Relaxed point defects in C3F4 (Pbcn)

Each is one defect in a periodic cell, named by the atoms that it adds and removes. Nearby atoms may have rearranged, and its site needn't be the most stable one. Unless it was free, the lattice is the bulk crystal's, which may come from another functional.

One F vacancy (C48F63, charge -1), loosely relaxed in r2SCAN+rVV10:
111
Lattice="-7.9676 0 8.0402 7.9676 0 8.0402 -7.9676 9.9091 0" pbc="T T T"
F -8.764 9.489 1.219
C -4.461 4.192 1.541
C -0.014 0.415 2.008
C -4.001 2.894 2.001
C -0.475 1.711 2.482
C -3.535 4.19 2.462
F -7.213 9.461 2.743
F -4.755 6.997 2.782
F -10.712 9.802 3.25
F -1.289 2.389 3.252
F -2.735 4.85 3.268
F 2.766 0.133 4.679
F 1.26 2.519 4.74
F -6.697 2.566 4.763
F -5.282 5.093 4.772
F -6.648 7.755 4.803
F -3.204 2.929 5.233
F -0.76 5.312 5.25
F -8.725 5.37 5.249
F -11.236 7.874 5.243
F -0.838 0.594 5.251
F -3.196 7.855 5.255
C -4.394 0.756 5.55
C 3.485 0.771 5.56
C 0.453 3.145 5.56
C -7.499 3.228 5.568
C -4.462 5.733 5.574
C -7.503 8.417 5.609
C -3.94 2.05 6.001
C 3.95 2.06 6.044
C 0 4.439 6.024
C -7.965 4.528 6.027
C -3.969 7.016 6.041
C -7.781 9.714 6.267
C -3.465 0.76 6.47
C 4.398 0.765 6.497
C -0.469 3.149 6.483
C -8.428 3.226 6.485
C -3.521 5.706 6.479
C -0.461 8.167 6.491
C -8.412 8.399 6.512
F -4.721 2.892 6.79
F 3.197 2.934 6.805
F 0.765 5.31 6.796
F -7.206 5.37 6.807
F -12.738 7.849 6.815
F -4.684 7.875 6.837
F -2.721 0.116 7.325
F 5.209 0.1 7.295
F -1.275 2.534 7.31
F -9.23 2.563 7.289
F -2.723 5.031 7.275
F -10.655 5.083 7.295
F -1.257 7.509 7.301
F -9.21 7.708 7.352
F 1.236 2.283 8.7
F -6.72 2.378 8.785
F -5.237 4.849 8.767
F 2.707 4.853 8.776
F -6.714 7.321 8.768
F 1.255 7.331 8.794
F -13.204 9.802 8.775
F -5.276 9.772 8.759
F -3.212 2.042 9.282
F 4.727 2.043 9.264
F -8.741 4.508 9.266
F -0.767 4.533 9.298
F -11.185 6.991 9.285
F -3.229 6.981 9.272
F -8.785 9.409 9.4
C 0.442 1.653 9.534
C -7.519 1.713 9.597
C -4.441 4.194 9.58
C -7.518 6.664 9.565
C 0.467 6.674 9.618
C -12.409 9.142 9.587
C -4.47 9.126 9.569
C -3.978 2.898 10.044
C -7.971 5.365 10.031
C -3.999 7.839 10.039
C -0.015 0.383 10.073
C 0.007 5.379 10.072
C -11.952 7.846 10.052
C -0.448 1.701 10.489
C -3.522 4.196 10.507
C -8.433 6.656 10.497
C -0.452 6.674 10.547
C -11.492 9.143 10.517
C -3.542 9.139 10.49
F -4.747 2.05 10.813
F 3.204 2.039 10.811
F -7.194 4.513 10.794
F 0.774 4.511 10.828
F -4.76 6.984 10.819
F -7.179 9.478 10.863
F -1.223 2.399 11.296
F -2.729 4.857 11.32
F -9.223 7.304 11.326
F -1.261 7.323 11.344
F -10.704 9.804 11.333
F 2.757 0.089 12.798
F -5.231 5.032 12.817
F -6.705 7.508 12.8
F -0.763 0.408 13.299
F -3.229 2.906 13.313
C -4.438 5.707 13.62
C -7.505 8.166 13.607
C -3.993 7.015 14.069
C -7.966 9.463 14.069
C -3.503 5.728 14.531
F 0.766 0.408 14.838

One F vacancy (C48F63, charge +1), loosely relaxed in r2SCAN+rVV10:
111
Lattice="-7.9676 0 8.0402 7.9676 0 8.0402 -7.9676 9.9091 0" pbc="T T T"
F -8.335 9.402 1.032
F -3.095 2.187 1.389
C -4.537 4.226 1.51
C 0.2 0.144 1.981
C -4.003 2.996 2.066
C -0.057 1.435 2.232
C -3.674 4.347 2.482
F -4.819 7.07 2.712
F -6.972 9.334 2.688
C -0.676 2.295 2.825
F -10.54 9.785 3.142
F -2.953 5.102 3.283
F -1.354 3.083 3.491
F 2.769 0.086 4.794
F -6.684 2.583 4.781
F -5.305 5.079 4.817
F -6.698 7.519 4.777
F 1.357 2.61 4.888
F -0.728 0.431 5.163
F -0.769 5.333 5.242
F -11.159 7.869 5.216
F -3.228 7.852 5.246
F -3.274 2.973 5.31
F -8.792 5.324 5.258
C -4.418 0.765 5.533
C 3.579 0.747 5.594
C -7.488 3.225 5.594
C -4.49 5.733 5.614
C -7.506 8.189 5.569
C 0.54 3.262 5.69
C -7.994 4.513 6.04
C -3.997 7.028 6.047
C -7.959 9.496 6
C 4.042 2.048 6.053
C -4.013 2.06 6.051
C 0.008 4.553 6.08
C -0.433 8.191 6.424
C -3.495 0.769 6.459
C 4.512 0.75 6.507
C -8.394 3.208 6.535
C -3.55 5.73 6.521
C -8.453 8.213 6.47
C -0.42 3.252 6.578
F 0.746 0.459 6.764
F 3.285 2.889 6.843
F -7.256 5.408 6.792
F 0.71 5.467 6.829
F -12.69 7.897 6.768
F -4.734 7.909 6.815
F -4.81 2.851 6.851
F -1.236 7.539 7.239
F -2.676 0.118 7.253
F 5.315 0.095 7.32
F -10.701 5.075 7.295
F -2.741 5.069 7.317
F -9.264 7.579 7.278
F -9.151 2.527 7.371
F -1.238 2.583 7.353
F -5.306 4.81 8.742
F 2.636 4.782 8.67
F 1.281 7.215 8.747
F -6.7 7.282 8.749
F -13.21 9.86 8.719
F 1.285 2.32 8.803
F -5.234 9.82 8.787
F -11.223 7.005 9.232
F -3.244 6.975 9.231
F -3.291 1.993 9.258
F -0.784 4.432 9.288
F -8.781 4.504 9.266
F -8.726 9.429 9.27
C -12.393 9.186 9.511
C 0.477 1.662 9.605
C -4.515 4.15 9.558
C -7.499 6.64 9.561
C 0.478 6.557 9.557
C -4.426 9.149 9.569
C -4.062 2.851 10.015
C -0.005 5.273 10.045
C -7.981 5.356 10.017
C -3.969 7.84 10.026
C -11.972 7.88 9.983
C 0.005 0.367 10.053
C -3.458 9.133 10.445
C -0.457 1.663 10.519
C -3.597 4.143 10.489
C -8.414 6.648 10.499
C -0.445 6.587 10.483
C -11.485 9.172 10.451
F -4.86 2 10.769
F 0.754 4.439 10.831
F -7.212 4.465 10.775
F -4.716 7.014 10.829
F -7.205 9.41 10.819
F 3.246 2.103 10.867
F -1.266 2.323 11.314
F -2.79 4.794 11.293
F -9.198 7.302 11.318
F -1.225 7.301 11.271
F -10.704 9.812 11.283
F 2.773 0.107 12.745
F -5.263 5.079 12.801
F -6.665 7.529 12.753
F -0.721 0.436 13.244
F -3.18 2.902 13.313
C -4.445 5.736 13.593
C -7.466 8.19 13.552
C -3.965 7.031 14.038
C -7.934 9.488 14.01
C -3.518 5.734 14.514
F 0.802 0.421 14.804

One F vacancy (C48F63, atomic moments summing to 0.7 μB), loosely relaxed in r2SCAN+rVV10:
111
Lattice="-7.9676 0 8.0402 7.9676 0 8.0402 -7.9676 9.9091 0" pbc="T T T"
C -4.538 4.214 1.508
C -7.871 9.866 2.012
C -4.027 2.97 2.053
C -0.302 1.131 2.423
C -3.649 4.317 2.458
C -0.534 2.342 2.641
F -6.927 9.121 2.594
F -4.819 7.078 2.724
F -2.917 5.072 3.245
F -10.706 9.76 3.33
F -1.314 3.046 3.42
F 2.771 0.105 4.799
F -6.706 2.57 4.807
F -5.293 5.071 4.787
F -6.721 7.521 4.777
F 1.362 2.585 4.859
F -0.779 5.327 5.199
F -11.152 7.829 5.231
F -3.217 7.846 5.22
F -0.749 0.451 5.297
F -3.31 2.965 5.34
F -8.782 5.325 5.291
C -4.443 0.751 5.556
C 3.585 0.757 5.598
C -7.49 3.225 5.633
C 0.517 3.232 5.626
C -4.475 5.726 5.58
C -7.52 8.188 5.58
C -0.012 4.524 6.019
C -3.985 7.021 6.018
C -4.034 2.044 6.071
C 4.055 2.052 6.059
C -7.974 4.52 6.072
C -7.964 9.488 6.056
C -0.443 8.162 6.407
C -3.517 0.75 6.477
C 4.515 0.754 6.515
C -0.443 3.228 6.512
C -3.536 5.723 6.488
C -8.449 8.192 6.498
C -8.382 3.224 6.588
F 0.782 0.405 6.841
F 3.302 2.909 6.838
F -7.213 5.421 6.793
F 0.704 5.428 6.78
F -12.695 7.872 6.768
F -4.722 7.897 6.791
F -4.833 2.83 6.88
F -1.252 7.486 7.191
F -2.7 0.093 7.267
F 5.311 0.095 7.328
F -1.254 2.565 7.305
F -10.696 5.062 7.337
F -2.733 5.063 7.291
F -9.252 7.536 7.303
F -9.145 2.566 7.428
F -5.282 4.813 8.717
F 2.631 4.789 8.679
F 1.306 7.152 8.694
F -6.706 7.48 8.735
F -13.156 9.879 8.7
F 1.261 2.369 8.788
F -5.201 9.854 8.779
F -0.482 9.184 9.061
F -8.631 4.626 9.233
F -11.226 7.017 9.246
F -3.2 7.019 9.237
F -3.226 2.036 9.269
F -0.796 4.422 9.285
F -8.745 9.484 9.281
F 4.766 2.119 9.391
C -4.488 4.171 9.544
C 0.492 6.541 9.521
C -12.383 9.205 9.521
C 0.46 1.716 9.599
C -7.483 6.804 9.55
C -4.426 9.164 9.583
C -4.018 2.884 10.023
C -0.005 5.274 10.028
C -7.895 5.494 10.012
C -11.976 7.897 10.001
C -3.981 7.851 10.017
C -0.007 0.422 10.054
C -0.426 6.595 10.449
C -0.463 1.718 10.523
C -3.574 4.19 10.476
C -8.405 6.77 10.474
C -3.524 9.132 10.527
C -11.484 9.181 10.467
F -4.768 6.982 10.747
F -4.78 2.029 10.789
F 0.745 4.434 10.825
F -7.09 4.679 10.781
F -7.208 9.472 10.817
F 3.196 2.118 10.886
F -1.196 7.313 11.239
F -1.26 2.375 11.332
F -2.784 4.866 11.281
F -9.227 7.392 11.289
F -10.695 9.821 11.3
F -6.661 7.528 12.737
F 2.743 0.095 12.769
F -5.23 5.034 12.817
F -0.743 0.414 13.246
F -3.152 2.905 13.325
C -7.472 8.179 13.539
C -4.43 5.7 13.618
C -7.944 9.469 14.013
C -3.962 7 14.057
C -3.513 5.71 14.548
F 0.779 0.403 14.8

O in place of one F atom (C48F63O, charge +1), loosely relaxed in r2SCAN+rVV10:
112
Lattice="-7.9676 0 8.0402 7.9676 0 8.0402 -7.9676 9.9091 0" pbc="T T T"
F -8.747 9.605 1.05
C -4.442 4.196 1.525
C 0.026 0.42 1.903
C -3.972 2.908 2.004
C -0.408 1.676 2.512
C -3.523 4.212 2.455
F -7.187 9.386 2.546
F -4.822 7.026 2.743
F -10.649 9.789 3.231
F -2.739 4.876 3.272
F -1.194 2.266 3.38
F -7.103 7.57 4.392
F 2.593 0.156 4.758
F 1.303 2.644 4.768
F -5.335 5.041 4.751
F -0.129 0.189 5.079
F -0.786 5.41 5.231
F -8.435 6.045 5.223
F -11.15 7.869 5.209
F -3.344 7.908 5.206
F -3.28 2.971 5.253
C -7.988 7.292 5.317
C -4.4 0.753 5.54
C -4.511 5.731 5.526
C 3.419 0.776 5.566
C 0.474 3.281 5.563
C -7.364 3.076 5.697
C -3.989 2.064 6.002
C -0.019 4.568 6.014
C -4.089 7.045 5.97
C 3.929 2.045 6.057
C -8.358 8.124 6.287
C -7.936 9.529 6.312
C 4.345 0.724 6.486
C -3.475 0.789 6.463
C -0.472 3.264 6.464
C -3.588 5.76 6.451
C -0.473 8.25 6.46
C -7.451 4.08 6.63
C -8.339 3.037 6.669
F -4.904 7.868 6.722
F -4.823 2.876 6.782
F 3.209 2.92 6.841
F 0.722 5.433 6.793
F -12.613 7.896 6.816
F -6.97 5.143 7.143
O 0.439 0.265 7.222
F -1.292 2.596 7.244
F -10.525 5.08 7.211
F -1.303 7.605 7.241
F 5.133 0.026 7.273
F -2.638 0.164 7.254
F -2.779 5.13 7.264
F -9.119 7.689 7.307
F 1.307 7.266 8.63
F 2.723 4.836 8.749
F -13.156 9.847 8.719
F 1.18 2.353 8.827
F -6.749 7.374 8.837
F -5.297 9.874 8.826
F -6.66 2.478 8.862
F -5.156 4.893 8.9
F -0.751 4.446 9.181
F -3.332 7.029 9.189
F -3.148 2.072 9.319
F 4.775 2.053 9.286
F -8.703 4.525 9.285
F -11.189 7.014 9.301
C 0.448 6.639 9.396
F -8.856 9.469 9.493
C -7.457 1.749 9.628
C -7.54 6.705 9.646
C -12.405 9.173 9.563
C -4.487 9.192 9.599
C 0.394 1.711 9.656
C -4.346 4.222 9.689
C -0.043 5.371 9.915
C -11.98 7.871 10.043
C -4.036 7.879 10.022
C -3.892 2.912 10.119
C -7.969 5.397 10.098
C -0.072 0.427 10.173
C -0.545 6.688 10.241
C -11.528 9.164 10.533
C -3.526 9.157 10.483
C -0.493 1.742 10.614
C -3.412 4.2 10.6
C -8.475 6.675 10.559
F 3.234 2.056 10.824
F 0.676 4.593 10.813
F -4.773 7.024 10.819
F -4.664 2.059 10.878
F -7.205 4.546 10.863
F -7.231 9.511 10.935
F -1.378 7.389 10.981
F -2.599 4.848 11.407
F -9.29 7.304 11.367
F -10.772 9.818 11.384
F -1.239 2.443 11.451
F 2.784 0.076 12.774
F 1.216 2.545 12.759
F -6.686 7.577 12.809
F -5.219 5.072 12.85
F -0.737 0.504 13.285
F -3.222 2.879 13.344
C -4.397 5.731 13.63
C -7.494 8.24 13.597
C -3.919 7.033 14.069
C -7.953 9.533 14.052
C -3.426 5.739 14.504
F 0.797 0.483 14.833
F -1.313 2.435 15.311

O in place of one F atom (C48F63O, atomic moments summing to 0.7 μB), loosely relaxed in r2SCAN+rVV10:
112
Lattice="-7.9676 0 8.0402 7.9676 0 8.0402 -7.9676 9.9091 0" pbc="T T T"
F -8.41 9.401 1.167
C -4.408 4.162 1.569
C -3.946 2.863 2.022
C -0.156 0.267 2.218
C -0.251 1.653 2.235
C -3.477 4.158 2.486
F -4.747 6.996 2.847
F -7.501 9.443 3.143
F -0.985 2.328 3.189
F -2.677 4.815 3.293
F -10.664 9.774 3.276
F -6.703 2.594 4.715
F 2.701 0.066 4.84
F 1.286 2.552 4.783
F -5.217 5.066 4.755
F -6.743 7.527 4.839
F -3.106 2.829 5.195
F -8.72 5.437 5.202
F -0.745 5.374 5.245
F -11.179 7.863 5.26
F -3.206 7.886 5.284
F -0.822 0.411 5.393
C -7.528 3.257 5.493
C 3.515 0.741 5.62
C -4.436 0.752 5.558
C 0.467 3.214 5.567
C -4.418 5.721 5.565
C -7.543 8.173 5.657
C -3.928 2.046 5.979
C 0.008 4.513 6.02
C -7.982 4.552 5.966
C -3.965 7.015 6.044
C 3.973 2.049 6.05
C -8.009 9.464 6.139
C -8.474 3.257 6.392
C -3.544 0.75 6.512
C 4.466 0.764 6.515
C -0.465 3.222 6.482
C -3.49 5.717 6.485
C -0.433 8.201 6.472
C -8.466 8.159 6.581
F -4.671 2.962 6.693
F 3.227 2.909 6.83
F -7.222 5.379 6.77
F 0.771 5.37 6.797
F -12.722 7.874 6.796
F -4.734 7.852 6.83
F 0.736 0.394 6.912
F 5.294 0.124 7.31
F -1.268 2.576 7.296
F -10.699 5.063 7.305
F -2.687 5.057 7.288
F -1.214 7.55 7.306
F -2.799 0.087 7.368
F -9.262 7.483 7.378
O -6.72 2.627 8.547
F 1.257 2.366 8.788
F 2.753 4.824 8.81
F -5.212 4.92 8.754
F 1.304 7.25 8.784
F -6.722 7.394 8.803
F -5.234 9.804 8.791
F -13.381 9.792 8.901
F -3.289 2.034 9.254
F 4.773 2.01 9.281
F -0.754 4.466 9.262
F -8.752 4.596 9.292
F -11.244 7.033 9.284
F -3.211 6.99 9.26
F -8.751 9.466 9.288
C -7.443 2.266 9.394
C 0.448 1.71 9.588
C -4.446 4.225 9.562
C 0.485 6.601 9.582
C -7.521 6.739 9.613
C -4.438 9.137 9.594
C -12.514 9.152 9.655
C -4.029 2.911 10.022
C 0.007 5.311 10.041
C -3.977 7.834 10.043
C -0.018 0.416 10.053
C -7.981 5.442 10.069
C -11.997 7.864 10.085
C -0.486 1.713 10.501
C -3.53 4.19 10.492
C -0.457 6.612 10.488
C -8.448 6.734 10.534
C -3.511 9.126 10.514
C -11.549 9.172 10.535
F 3.256 2.009 10.833
F -4.821 2.079 10.791
F 0.756 4.46 10.827
F -7.209 4.594 10.835
F -4.74 6.979 10.811
F -7.219 9.478 10.831
F -1.295 2.374 11.297
F -2.717 4.824 11.307
F -1.274 7.281 11.27
F -9.256 7.382 11.341
F -10.739 9.845 11.318
F 2.738 0.09 12.785
F -5.242 5.06 12.795
F -6.686 7.527 12.781
F -0.777 0.407 13.239
F -3.264 2.894 13.279
C -4.449 5.72 13.607
C -7.485 8.193 13.581
C -7.957 9.495 14.022
C -3.987 7.017 14.07
C -3.529 5.721 14.535
F 0.775 0.458 14.768
F -1.316 2.607 15.235

O in place of one F atom (C48F63O, charge +2, atomic moments summing to 0.7 μB), loosely relaxed in r2SCAN+rVV10:
112
Lattice="-7.9676 0 8.0402 7.9676 0 8.0402 -7.9676 9.9091 0" pbc="T T T"
F -6.776 7.379 0.893
F 0.665 0.357 1.08
C -4.435 4.154 1.571
C -3.987 2.85 2.045
C -0.117 0.621 2.072
C -0.317 1.886 2.525
C -3.522 4.146 2.507
F -8.634 9.482 2.609
F -4.745 7.017 2.777
F -2.689 4.801 3.296
F -1.184 2.139 3.5
F -10.92 9.839 3.482
F -6.712 7.509 4.724
F 2.73 0.012 4.777
F -6.643 2.584 4.778
F -5.199 5.026 4.8
F 1.303 2.488 4.877
F -0.689 5.344 5.244
F -11.286 7.793 5.234
F -3.176 7.838 5.247
F -0.694 0.423 5.319
F -3.25 2.889 5.259
F -8.698 5.34 5.311
C -4.454 0.734 5.598
C 3.526 0.677 5.585
C -7.442 3.208 5.603
C 0.497 3.185 5.645
C -4.388 5.686 5.586
C -7.507 8.141 5.554
C 3.98 1.984 6.033
C -3.926 6.99 6.037
C -3.978 2.035 6.058
C -7.933 4.491 6.076
C 0.043 4.505 6.063
C -7.943 9.432 6.073
C -8.458 8.128 6.449
C -3.477 0.732 6.48
C 4.462 0.692 6.5
C -8.374 3.181 6.523
C -0.458 3.221 6.541
C -3.441 5.698 6.496
C -0.389 8.228 6.525
F 3.221 2.832 6.807
F 0.797 5.361 6.826
F -12.793 7.711 6.799
F -4.688 7.833 6.817
F 0.791 0.313 6.897
F -4.715 2.858 6.873
F -7.189 5.353 6.876
F -10.811 4.878 7.113
F -2.64 0.069 7.236
F -9.294 7.453 7.218
F 5.276 0.048 7.305
F -9.184 2.511 7.312
F -1.288 2.587 7.328
F -2.625 5.059 7.296
F -1.159 7.615 7.396
F -12.968 9.709 8.567
F -5.038 4.989 8.726
F 1.266 2.33 8.754
F 2.758 4.817 8.789
F -6.626 7.453 8.794
F -5.208 9.814 8.76
F -9.12 4.922 8.942
O -6.873 3.025 9.011
F -3.227 2.013 9.247
F 4.772 2.004 9.326
F -0.718 4.453 9.269
F -8.727 9.427 9.297
F -11.05 6.932 9.407
C -7.584 6.905 9.424
F -3.126 7.07 9.361
C -4.343 4.231 9.538
C -8.54 5.927 9.47
C -12.277 9.095 9.489
C 0.474 1.686 9.573
C -4.458 9.161 9.612
C 0.419 6.631 9.692
C -3.982 2.886 9.989
C -7.502 2.974 10.021
C 0.022 0.4 10.053
C 0.013 5.29 10.084
C -11.891 7.826 10.077
C -3.986 7.864 10.082
C -8.526 6.909 10.427
C -0.443 1.69 10.508
C -3.474 4.145 10.519
C -11.45 9.144 10.503
C -0.512 6.54 10.608
C -3.633 9.166 10.63
F -4.837 2.075 10.707
F 3.205 1.997 10.832
F 0.809 4.442 10.821
F -4.793 6.969 10.762
F -7.169 9.446 10.813
F -7.564 4.057 10.874
F -1.235 2.345 11.318
F -10.712 9.839 11.333
F -2.687 4.735 11.379
F -1.341 7.118 11.447
F -9.083 7.454 11.43
F -5.379 5.025 12.639
F -6.698 7.496 12.793
F 2.697 0.077 12.858
F -0.804 0.353 13.189
F -3.247 2.823 13.272
C -4.567 5.643 13.467
C -7.464 8.187 13.611
C -4.084 6.91 14.001
C -7.946 9.504 13.991
C -3.633 5.582 14.381
F 0.792 0.517 14.658

O in place of one F atom (C48F63O, charge +3), loosely relaxed in r2SCAN+rVV10:
112
Lattice="-7.9676 0 8.0402 7.9676 0 8.0402 -7.9676 9.9091 0" pbc="T T T"
C -4.615 4.065 1.553
F -7 9.745 1.632
F -9.16 9.683 1.696
C -0.131 0.507 1.868
C -4.191 2.748 2.003
C -0.155 1.794 2.266
C -3.648 4.026 2.433
F -1.311 2.36 2.634
F -3.531 7.18 2.814
F -2.758 4.668 3.175
F -11.019 9.83 3.448
F -5.197 5.056 4.731
F 1.517 2.468 4.815
F -6.692 2.611 4.85
F -6.669 7.459 4.75
F 2.776 0.027 4.881
F -0.654 5.215 5.018
F -0.723 0.362 5.06
F -11.173 7.732 5.053
F -3.335 2.928 5.204
F -8.803 5.338 5.326
C 0.619 3.131 5.518
F -3.31 7.883 5.486
C -7.507 8.131 5.511
C -4.556 0.784 5.581
C -4.41 5.651 5.594
C 3.519 0.715 5.748
C -7.502 3.233 5.666
C 0.069 4.422 5.892
C -7.989 9.448 5.908
C -4.026 2.062 6.017
C -8.022 4.513 6.103
C 3.961 2.025 6.185
C -4.01 6.92 6.186
C -0.386 3.118 6.346
C -3.539 0.754 6.401
C -8.475 8.163 6.386
C -3.452 5.618 6.483
F -12.765 7.954 6.503
C -8.429 3.209 6.59
C -0.472 8.178 6.558
F 0.703 0.395 6.705
C 4.447 0.73 6.666
F 0.714 5.325 6.703
F -7.192 0.395 6.946
F -4.71 2.911 6.894
F 3.195 2.884 6.923
F -7.284 5.411 6.886
F -4.803 7.648 7.04
F -2.654 0.073 7.104
F -1.217 2.45 7.106
F -2.579 4.942 7.204
F -9.293 7.526 7.213
F -10.924 5.091 7.314
F -9.211 2.548 7.417
F -1.275 7.512 7.357
F 5.263 0.079 7.452
F 1.154 2.239 8.73
F 1.184 7.207 8.685
F 2.552 4.753 8.809
F -5.375 4.991 8.845
F -12.208 7.181 8.828
F -6.793 7.461 8.768
F -5.368 9.751 8.757
F -2.898 2.444 8.903
F -12.561 9.888 8.88
F -9.034 4.711 9.038
F 4.461 1.874 9.237
C -3.403 3.496 9.411
C -4.362 4.465 9.411
F -0.851 4.452 9.395
C -7.662 6.826 9.436
F -3.247 7.03 9.381
C -8.52 5.758 9.543
F -8.971 9.467 9.472
C 0.395 1.65 9.608
C 0.405 6.596 9.55
C -4.596 9.13 9.617
C -11.9 7.872 9.848
O -5.817 2.302 9.94
C -11.995 9.246 9.884
C -0.035 5.332 10.105
C -4.114 7.858 10.094
C -0.087 0.396 10.155
C -6.929 2.585 10.283
C -3.379 4.476 10.371
C -8.518 6.739 10.51
C -0.474 6.656 10.518
C -0.446 1.719 10.61
C -3.756 9.157 10.62
F -7.202 3.87 10.704
F 3.006 1.946 10.848
F -4.916 6.933 10.77
C -3.475 0.065 10.933
F 0.741 4.505 10.875
F -7.298 9.397 10.854
F -3.638 1.327 11.057
F -1.223 7.363 11.33
F -1.179 2.428 11.444
F -2.825 4.994 11.393
F -9.041 7.262 11.544
F -10.661 9.458 11.8
F -5.338 5.011 12.664
F -6.751 7.554 12.816
F 2.547 0.162 12.862
F -0.738 0.463 13.426
F -3.246 2.857 13.419
C -4.578 5.694 13.496
C -7.515 8.196 13.673
C -4.06 6.999 13.878
C -7.955 9.484 14.181
C -3.699 5.714 14.461

One interstitial H atom (C48F64H, charge +1), loosely relaxed in r2SCAN+rVV10:
113
Lattice="-7.9676 0 8.0402 7.9676 0 8.0402 -7.9676 9.9091 0" pbc="T T T"
F -8.422 9.315 1.132
C -4.354 4.163 1.603
C 0.037 1.533 2.026
C -0.191 0.17 2.136
C -3.835 2.89 2.066
C -3.454 4.202 2.551
F -4.798 7.022 2.859
F 0.039 2.254 3.123
F -8.037 9.463 3.247
F -10.613 9.829 3.176
F -2.711 4.886 3.389
F -6.718 2.622 4.69
F -5.259 5.076 4.758
F -6.816 7.64 4.817
F 2.68 0.113 4.9
F 1.451 2.58 5.148
F -8.713 5.484 5.191
F -3.189 2.875 5.279
F -0.711 5.354 5.269
F -11.229 7.889 5.281
F -3.234 7.888 5.263
F -0.834 0.536 5.511
C -4.431 0.728 5.533
C -7.535 3.295 5.459
C -4.456 5.733 5.566
C 3.543 0.745 5.665
C -7.598 8.26 5.677
C 0.533 3.249 5.807
C -7.981 4.601 5.945
C -3.995 2.029 6.009
C -3.997 7.028 6.033
C 4.057 2.032 6.106
C -0.004 4.551 6.142
C -8.031 9.537 6.221
C -8.485 3.308 6.356
C -0.438 8.109 6.369
C -3.571 0.738 6.518
C 4.532 0.724 6.515
C -3.527 5.731 6.484
C -0.487 3.267 6.623
C -8.52 8.223 6.602
F -4.813 2.886 6.735
F -7.216 5.405 6.758
F -12.774 7.864 6.815
F -4.758 7.877 6.813
F 0.679 5.461 6.929
F 0.73 0.419 7.015
F 3.393 2.885 6.955
F 5.382 0.052 7.27
F -10.657 5.118 7.346
F -2.724 5.073 7.288
F -1.201 7.513 7.256
F -2.831 0.088 7.386
F -1.338 2.626 7.389
F -9.318 7.532 7.377
H -7.451 1.263 7.971
F -6.854 3.057 8.705
F -6.799 7.399 8.739
C -7.446 1.918 8.843
F 2.789 4.787 8.834
F -5.174 5.029 8.751
F -13.429 9.752 8.815
F -5.25 9.814 8.768
F 1.298 2.375 8.855
F 1.245 7.248 8.873
F -3.425 2.035 9.249
F -3.208 7.013 9.236
F -0.765 4.406 9.29
F -11.27 7.028 9.322
F -8.751 9.48 9.275
F 4.985 2.082 9.358
F -8.781 4.568 9.433
C 0.469 1.71 9.625
C -4.464 4.285 9.568
C 0.427 6.559 9.643
C -7.594 6.77 9.574
C -12.562 9.135 9.608
C -4.447 9.155 9.561
C -4.135 2.941 10.006
C -3.97 7.854 10.023
C -0.017 0.412 10.057
C -0.03 5.253 10.082
C -8.004 5.492 10.123
C -12.042 7.866 10.085
C -0.484 1.704 10.518
C -3.583 4.178 10.526
C -0.534 6.539 10.531
C -8.505 6.794 10.509
C -11.616 9.199 10.505
C -3.499 9.156 10.458
F -5.027 2.138 10.713
F 3.392 1.981 10.833
F -4.708 7.009 10.813
F -7.229 9.453 10.826
F 0.729 4.422 10.869
F -7.176 4.732 10.914
F -2.86 -0.001 11.271
F -1.309 2.356 11.306
F -1.386 7.187 11.298
F -9.298 7.463 11.316
F -2.759 4.748 11.372
F 2.795 0.06 12.719
F -6.706 7.385 12.683
F -5.219 5.025 12.852
F -0.819 0.283 13.08
F -3.208 2.873 13.309
C -7.505 8.063 13.462
C -4.435 5.71 13.651
C -7.996 9.369 13.832
C -4.009 7.023 14.099
F 0.794 0.371 14.531
C -3.511 5.746 14.575
F -1.311 2.645 15.224
